Relaxed structures from a DFT study of a free-standing (001) film of 8 cation layers cut from polar orthorhombic (Pca21) ZrO2; polar axis c, with 2 H2O taken up on each face and 1 × (H⁺ taken off on the positive face and H⁺ added on the negative face) per 27 Å² cell

They can include metastable forms, forms that only their symmetry keeps from distorting, and reference structures, such as a clean host or a free molecule. Many lattices were held, and may come from another functional. Learned potentials proposed many of the starting structures, and made any amorphous part.

A film (8 H, 36 O and 16 Zr atoms), relaxed in r2SCAN+rVV10:
60
Lattice="5.0622 0 0 0 5.2732 0 0 0 36.4" pbc="T T F"
H 2.659 3.928 6.979
O 2.178 1.432 7.92
H 1.454 2.098 7.937
O 2.899 4.094 7.895
H 4.031 5.258 8.139
O 4.627 0.641 8.585
O 0.403 3.32 8.735
Zr 3.705 2.466 9.17
Zr 1.389 5.058 9.188
O 2.773 3.901 10.409
O 2.338 1.243 10.455
O 4.668 1.976 11.09
O 0.431 4.643 11.134
Zr 3.723 0.182 11.73
Zr 1.352 2.809 11.698
O 2.321 1.407 12.989
O 2.739 4.034 12.974
O 4.673 0.684 13.616
O 0.379 3.314 13.594
Zr 3.704 2.48 14.247
Zr 1.353 5.108 14.236
O 2.32 1.24 15.526
O 2.726 3.88 15.52
O 4.678 1.963 16.131
O 0.366 4.594 16.119
Zr 3.704 0.172 16.777
Zr 1.348 2.807 16.779
O 2.324 1.41 18.067
O 2.727 4.047 18.063
O 4.688 0.693 18.654
O 0.366 3.331 18.654
Zr 3.706 2.477 19.316
Zr 1.348 5.114 19.317
O 2.327 1.235 20.61
O 2.729 3.872 20.606
O 4.693 1.951 21.182
O 0.362 4.587 21.185
Zr 3.706 0.17 21.855
Zr 1.352 2.805 21.853
O 2.334 1.424 23.166
O 2.72 4.061 23.158
O 4.702 0.708 23.701
O 0.354 3.34 23.695
Zr 3.725 2.483 24.4
Zr 1.33 5.119 24.399
O 2.294 1.24 25.738
O 2.731 3.864 25.706
O 4.724 1.887 26.22
O 0.266 4.497 26.172
Zr 1.345 2.839 26.904
Zr 3.69 0.18 26.95
O 2.73 1.799 28.235
O 2.264 4.418 28.157
H 1.536 4.983 28.496
H 4.168 2.637 28.581
O 4.96 0.218 28.699
O 0.022 2.977 28.761
H 4.983 3.96 28.974
H 2.369 1.633 29.111
H 4.725 0.805 29.421

A film (8 H, 36 O and 16 Zr atoms), relaxed in r2SCAN+rVV10:
60
Lattice="5.0622 0 0 0 5.2732 0 0 0 36.1" pbc="T T F"
H 2.663 3.923 7.002
O 2.183 1.428 7.941
O 2.903 4.09 7.917
H 1.459 2.094 7.958
H 4.036 5.255 8.158
O 4.633 0.639 8.601
O 0.406 3.317 8.755
Zr 3.709 2.462 9.192
Zr 1.392 5.054 9.207
O 2.775 3.896 10.432
O 2.342 1.238 10.478
O 4.673 1.972 11.112
O 0.432 4.638 11.155
Zr 1.355 2.806 11.72
Zr 3.726 0.178 11.755
O 2.324 1.404 13.014
O 2.741 4.032 12.999
O 4.676 0.682 13.642
O 0.381 3.312 13.618
Zr 3.706 2.478 14.273
Zr 1.355 5.106 14.262
O 2.728 3.878 15.547
O 2.322 1.239 15.552
O 0.368 4.592 16.146
O 4.68 1.961 16.158
Zr 3.705 0.171 16.805
Zr 1.35 2.806 16.806
O 2.325 1.408 18.092
O 2.729 4.044 18.089
O 4.689 0.691 18.684
O 0.368 3.329 18.685
Zr 3.706 2.476 19.344
Zr 1.35 5.113 19.345
O 2.328 1.236 20.633
O 2.73 3.874 20.632
O 4.693 1.952 21.217
O 0.367 4.59 21.224
Zr 3.704 0.17 21.884
Zr 1.353 2.804 21.883
O 2.332 1.416 23.178
O 2.727 4.049 23.178
O 0.361 3.331 23.745
O 4.69 0.702 23.752
Zr 3.715 2.48 24.432
Zr 1.337 5.114 24.421
O 2.306 1.25 25.723
O 2.746 3.895 25.722
O 0.335 4.55 26.249
O 4.707 1.907 26.298
Zr 3.68 0.17 26.926
Zr 1.352 2.829 26.971
O 2.358 1.368 28.239
O 2.751 4.011 28.228
H 4.442 2.952 28.701
O 0.324 3.139 28.791
O 4.829 0.323 28.884
H 0.568 0.878 28.867
H 0.089 4.617 28.969
H 2.669 1.663 29.098
H 2.446 4.314 29.086

A film (8 H, 36 O and 16 Zr atoms), relaxed in r2SCAN+rVV10:
60
Lattice="5.0622 0 0 0 5.2732 0 0 0 36.5" pbc="T T F"
H 2.46 1.198 7.015
O 2.196 1.419 7.913
O 2.898 4.058 8.091
H 1.024 2.579 8.154
H 4.053 5.203 8.258
O 4.687 0.631 8.592
O 0.452 3.208 8.661
Zr 3.631 2.49 9.19
Zr 1.485 5.019 9.183
O 2.331 1.223 10.428
O 2.733 3.842 10.556
O 4.664 1.953 11.122
O 0.377 4.574 11.091
Zr 3.734 0.165 11.755
Zr 1.319 2.791 11.772
O 2.328 1.394 13.021
O 2.736 4.04 13.058
O 4.696 0.686 13.634
O 0.372 3.321 13.644
Zr 3.699 2.471 14.289
Zr 1.362 5.106 14.296
O 2.334 1.234 15.574
O 2.735 3.867 15.588
O 4.694 1.948 16.17
O 0.374 4.586 16.177
Zr 3.712 0.164 16.835
Zr 1.354 2.8 16.836
O 2.333 1.403 18.122
O 2.735 4.04 18.126
O 4.697 0.688 18.71
O 0.371 3.323 18.711
Zr 3.712 2.47 19.375
Zr 1.355 5.106 19.375
O 2.333 1.226 20.669
O 2.735 3.863 20.668
O 4.7 1.941 21.242
O 0.367 4.577 21.243
Zr 3.711 0.161 21.915
Zr 1.357 2.796 21.913
O 2.34 1.414 23.227
O 2.725 4.052 23.22
O 4.707 0.697 23.762
O 0.359 3.328 23.755
Zr 3.73 2.473 24.461
Zr 1.334 5.108 24.46
O 2.299 1.226 25.8
O 2.735 3.851 25.768
O 0.27 4.482 26.233
O 4.728 1.872 26.281
Zr 3.694 0.165 27.012
Zr 1.349 2.823 26.966
O 2.269 4.402 28.219
O 2.733 1.782 28.297
H 4.173 2.618 28.644
H 1.541 4.965 28.559
O 4.963 0.2 28.762
O 0.027 2.96 28.823
H 4.986 3.943 29.035
H 2.372 1.614 29.172
H 4.726 0.784 29.485
